Relaxed surfaces of V3Ni13Cu2 (Cmmm)

Miller indices refer to the conventional cell with roughly a = 3.5 Å, b = 31.7 Å, c = 3.5 Å. A slab's termination, or an adsorbate's site, needn't be the most stable one. Unless it was free, the lattice is the bulk crystal's, which may come from another functional.

A (010) slab (2 Cu, 13 Ni and 3 V atoms, net moment 1.7 μB), relaxed in r2SCAN with the first 6 atoms held:
18
Lattice="3.5094 0 0 0 3.506 0 0 0 28.6479" pbc="T T F"
Ni 1.755 0 12.523
V 0 1.753 12.572
Ni 0 0 14.33
Ni 1.755 1.753 14.33
V 1.755 0 16.1
Ni 0 1.753 16.1
Cu 0 0 7.286
Ni 1.755 1.753 7.361
Ni 0 1.753 9.01
Cu 1.755 0 9.069
Ni 0 0 10.828
Ni 1.755 1.753 10.84
Ni 0 0 17.863
Ni 1.755 1.753 17.862
V 0 1.753 19.638
Ni 1.755 0 19.677
Ni 0 0 21.301
Ni 1.755 1.753 21.301

A (010) slab (2 Cu, 13 Ni and 3 V atoms, net moment 2.4 μB), relaxed in r2SCAN:
18
Lattice="3.5094 0 0 0 3.506 0 0 0 28.6961" pbc="T T F"
Cu 1.755 0 7.346
Ni 0 1.753 7.331
Ni 0 0 9.074
Ni 1.755 1.753 9.074
Ni 1.755 0 10.76
V 0 1.753 10.821
Ni 0 0 12.574
Ni 1.755 1.753 12.574
V 1.755 0 14.348
Ni 0 1.753 14.348
Ni 0 0 16.122
Ni 1.755 1.753 16.122
Ni 1.755 0 17.936
V 0 1.753 17.875
Ni 0 0 19.622
Ni 1.755 1.753 19.623
Cu 1.755 0 21.35
Ni 0 1.753 21.365

A (151) slab (10 Cu, 65 Ni and 15 V atoms, net moment 11.9 μB), relaxed in r2SCAN with the first 34 atoms held:
90
Lattice="4.9606 0 0 1.2461 17.0134 0 0 0 25.8653" pbc="T T F"
Ni 1.251 15.491 10.862
V 3.731 15.536 10.88
V 4.968 5.997 11.142
Ni 2.487 6.043 11.16
Ni 2.49 13.471 11.403
Ni 4.97 13.464 11.401
Ni 1.246 3.908 11.656
Ni 3.726 3.908 11.656
Ni 1.249 11.336 11.899
Cu 3.729 11.377 11.916
Ni 2.485 1.808 12.166
V 4.965 1.808 12.166
Cu 2.487 9.252 12.416
Ni 4.968 9.294 12.432
Ni 2.49 16.721 12.675
Ni 4.97 16.721 12.675
Ni 1.246 7.165 12.931
Ni 3.726 7.159 12.928
V 1.249 14.632 13.19
Ni 3.729 14.587 13.172
V 2.485 5.093 13.452
Ni 4.965 5.139 13.469
Ni 2.487 12.56 13.71
Ni 4.968 12.567 13.713
Ni 1.244 3.004 13.966
Ni 3.724 3.005 13.966
Ni 3.726 10.432 14.209
Cu 1.246 10.473 14.226
V 2.483 0.904 14.475
Ni 4.963 0.904 14.475
Cu 4.965 8.348 14.725
Ni 2.485 8.39 14.742
Ni 2.487 15.817 14.985
Ni 4.968 15.817 14.985
Ni 1.212 13.131 7.393
Cu 3.701 13.174 7.362
Ni 2.486 3.558 7.651
V 4.967 3.586 7.67
Cu 2.478 11.045 7.754
Ni 4.96 11.085 7.839
Ni 1.278 1.512 8.122
Ni 3.694 1.514 8.121
Ni 1.246 9.007 8.375
Ni 3.718 8.997 8.365
Ni 3.73 16.397 8.578
V 1.253 16.474 8.637
V 2.486 6.879 8.836
Ni 4.962 6.949 8.85
Ni 2.483 14.385 9.062
Ni 4.972 14.388 9.062
Ni 1.242 4.849 9.337
Ni 3.731 4.845 9.337
Ni 3.732 12.234 9.582
Cu 1.256 12.273 9.631
V 2.486 2.73 9.824
Ni 4.967 2.684 9.899
Ni 2.495 10.175 10.09
Cu 4.969 10.158 10.142
Ni 1.247 0.59 10.398
Ni 3.724 0.589 10.397
Ni 1.248 8.058 10.619
Ni 3.723 8.064 10.627
Ni 1.237 6.27 15.229
Ni 3.729 6.281 15.231
Ni 1.248 13.715 15.49
V 3.729 13.741 15.556
V 4.961 4.209 15.837
Ni 2.485 4.256 15.758
Ni 2.485 11.646 16.007
Ni 4.966 11.645 15.995
Ni 1.246 2.104 16.223
Ni 3.72 2.105 16.224
Ni 1.242 9.492 16.609
Cu 3.732 9.505 16.557
V 1.25 17.003 16.744
Ni 3.73 16.987 16.82
Ni 4.994 7.427 17.048
Cu 2.496 7.421 17.062
Ni 2.505 14.912 17.284
Ni 4.948 14.914 17.286
Ni 1.218 5.342 17.548
Ni 3.753 5.343 17.552
V 1.233 12.851 17.723
Ni 3.722 12.845 17.791
V 2.487 3.273 17.973
Ni 4.967 3.29 18.072
Ni 2.47 10.802 18.192
Ni 4.981 10.814 18.209
Ni 1.238 1.205 18.447
Ni 3.743 1.202 18.445

A (001) slab (6 Cu, 39 Ni and 9 V atoms, net moment 11.9 μB), relaxed in r2SCAN with the first 18 atoms held:
54
Lattice="3.5094 0 0 -1.7547 15.8432 0 0 0 23.325" pbc="T T F"
Ni 1.755 0 10.786
Ni 0 1.77 10.786
V 1.755 3.528 10.786
Ni 0 5.261 10.786
Ni 1.755 7.068 10.786
Ni 0 8.775 10.786
Ni 1.755 10.583 10.786
V 0 12.315 10.786
Ni 1.755 14.073 10.786
V 0 0 12.539
Ni 1.755 1.77 12.539
Ni 0 3.577 12.539
Ni 1.755 5.268 12.539
Cu 0 7.023 12.539
Cu 1.755 8.82 12.539
Ni 0 10.575 12.539
Ni 1.755 12.266 12.539
Ni 0 14.073 12.539
Ni 1.755 7.049 7.231
Ni 0 8.794 7.231
Ni 1.755 0 7.321
V 1.755 3.542 7.284
Ni 0 5.299 7.322
Ni 1.755 10.544 7.322
V 0 12.301 7.284
Ni 0 1.806 7.37
Ni 1.755 14.038 7.37
V 0 0 8.961
Ni 1.755 1.796 9.048
Ni 0 3.583 9.027
Ni 1.755 5.287 9.021
Cu 0 7.045 9.019
Cu 1.755 8.799 9.019
Ni 0 10.556 9.021
Ni 1.755 12.261 9.027
Ni 0 14.047 9.048
Ni 1.755 0 14.284
Ni 0 1.747 14.274
Ni 0 5.283 14.3
Ni 1.755 7.066 14.331
Ni 0 8.777 14.331
Ni 1.755 10.56 14.3
Ni 1.755 14.096 14.274
V 1.755 3.526 14.355
V 0 12.317 14.355
Ni 1.755 5.271 15.948
Ni 0 10.573 15.948
V 0 0 16.032
Ni 1.755 1.756 15.955
Ni 0 3.534 15.998
Cu 0 7.019 16.05
Cu 1.755 8.824 16.05
Ni 1.755 12.309 15.998
Ni 0 14.088 15.955

A (131) slab (10 Cu, 65 Ni and 15 V atoms, net moment 13.7 μB), relaxed in r2SCAN with the first 30 atoms held:
90
Lattice="4.9606 0 0 -1.2366 16.2742 0 0 0 25.8391" pbc="T T F"
Ni 0.002 0.567 11.31
V 2.483 0.567 11.31
Ni 1.244 5.972 11.306
Ni 3.724 5.979 11.307
Ni 0.005 11.429 11.314
Ni 2.485 11.436 11.315
V 0.002 4.002 12.117
Ni 2.483 4.049 12.128
Ni 1.244 9.393 12.109
Cu 3.724 9.437 12.12
Ni 0.005 14.834 12.113
Ni 2.485 14.834 12.113
Ni 1.241 2.007 12.922
Ni 3.722 2.007 12.922
Ni 0.002 7.448 12.926
Cu 2.483 7.404 12.916
V 1.244 12.84 12.919
Ni 3.724 12.792 12.907
V 0 0 13.725
Ni 2.48 0 13.725
Ni 1.241 5.412 13.722
Ni 3.722 5.405 13.72
Ni 0.002 10.869 13.73
Ni 2.483 10.862 13.728
V 2.48 3.435 14.532
Ni 0 3.482 14.543
Ni 3.722 8.826 14.524
Cu 1.241 8.87 14.534
Ni 0.002 14.267 14.528
Ni 2.483 14.267 14.528
Cu 3.699 10.568 7.337
V 0.003 5.098 7.393
Ni 2.483 5.12 7.398
Ni 1.215 10.535 7.376
Ni -0.007 15.983 7.426
Ni 2.495 15.983 7.425
Cu 2.483 8.505 8.022
Ni 1.259 3.13 8.121
Ni 3.705 3.131 8.123
Ni 0.009 8.592 8.093
Ni 3.726 13.966 8.081
V 1.247 13.996 8.162
V 0.002 1.152 8.941
Ni 2.482 1.156 8.865
Ni 1.234 6.578 8.875
Ni 3.734 6.573 8.868
Ni 0.005 12.009 8.852
Ni 2.486 12.003 8.854
Ni 0.001 4.587 9.743
V 2.479 4.564 9.65
Ni 3.729 9.942 9.677
Cu 1.253 9.999 9.721
Ni 0.01 15.397 9.743
Ni 2.481 15.399 9.744
V 3.725 13.396 10.449
Ni 1.249 2.566 10.535
Ni 3.716 2.564 10.535
Cu 0.009 7.964 10.51
Ni 2.49 8.006 10.494
Ni 1.244 13.342 10.498
Ni 1.245 1.461 15.301
Ni 3.717 1.461 15.3
Cu 0.007 6.854 15.334
Ni 2.481 6.893 15.35
Ni 1.241 12.229 15.313
V 3.721 12.284 15.37
Ni 1.244 4.854 16.129
Ni 3.718 4.861 16.12
Ni 0 10.283 16.128
Ni 2.477 10.287 16.135
Ni 3.723 15.755 16.101
V 1.242 15.721 16.18
V -0.003 2.835 16.925
Ni 2.483 2.875 16.953
Ni 1.236 8.242 17.031
Cu 3.733 8.252 16.98
Ni -0.002 13.698 16.953
Ni 2.481 13.695 16.953
Ni 1.259 0.891 17.72
Ni 3.696 0.889 17.719
V 1.226 11.74 17.703
Ni 3.714 11.708 17.734
Ni 0.025 6.226 17.765
Cu 2.499 6.281 17.77
Ni 1.225 4.268 18.426
Ni 3.761 4.253 18.43
Ni 0.019 9.772 18.432
Ni 2.466 9.753 18.416
V 3.721 15.158 18.433
Ni 1.24 15.196 18.452
